Crystal record: RaCd2P2 (I4/mmm)

The starting structure is a guess, made by putting other elements into another crystal's structure, with its cell estimated from like compounds, by learned potentials and a fit to DFT's volumes.

How was it computed?
The geometry is from HSE06 (VASP, 450 eV cutoff) under symmetry constraints. Single-point runs followed with mTASK (VASP). Values from r2SCAN (VASP) and the machine-learned potential PET-MAD-S 1.6 follow a separate relaxation.

Computing times, on virtual CPUs of a shared Intel Xeon server
Method | k-points | One run
HSE06 (VASP) | 3×3×3 | 4.7 min on 1 CPU
r2SCAN (VASP) | 6×6×6 | 2.1 min on 1 CPU
mTASK (VASP) | 6×6×6 | 75 s on 1 CPU
sX-LDA (VASP) | 4×4×4 | 2.3 min on 16 CPUs
PET-MAD-S 1.6 | n/a | under 1 s on 1 CPU
One run is the wall time to compute the 5-atom cell from scratch, at fixed geometry with those k-points, plus any analysis of its bands, orbitals and charges, which differs between methods. Semilocal runs correct the energies, forces and stresses of HSE06 (VASP) and sX-LDA (VASP) for a coarse k-mesh, and a single run's time leaves them out.

Spin-orbit coupling is left out of the properties listed below, though the crystal holds Ra. The formation energy's elemental references include orthorhombic P. mTASK is a more strongly nonlocal form of the meta-GGA TASK, made for the gaps of low-dimensional materials. The HSE06 k-mesh is coarse, which can put its gap about 0.1 eV off.

Where are the atoms?
The crystal is tetragonal (I4/mmm). Its primitive cell in extended XYZ format, in Å:
5
Lattice="0 -4.3066 0 -4.3066 0 0 -2.1533 2.1533 -6.9324" pbc="T T T"
P -2.153 -2.153 -1.835
P -4.307 0 -5.097
Cd -2.153 0 -3.466
Cd -4.307 -2.153 -3.466
Ra 0 0 0

What does the calculation predict?
Band gap (eV): HSE06 gives 0.87, r2SCAN gives 0.65, mTASK gives 1.24
Formation energy (eV/atom): HSE06 gives −0.566, r2SCAN gives −0.630, PET-MAD-S 1.6 gives −0.644
Volume per atom (Å³): HSE06 gives 25.71, r2SCAN gives 25.84, PET-MAD-S 1.6 gives 26.22
Bulk modulus (GPa): PET-MAD-S 1.6 gives 46
Harmonic-mean electron mass (m_e): r2SCAN gives 0.294, mTASK gives 0.267
Harmonic-mean hole mass (m_e): r2SCAN gives 0.20, mTASK gives 0.28

In HSE06 the gap is indirect; the valence edge is mainly P p. PBEsol in the program VASP disagrees on the band gap, giving 0.11 eV.

What is known of its stability?
At 0 K, PBEsol in the program VASP finds no imaginary vibration at the zone centre.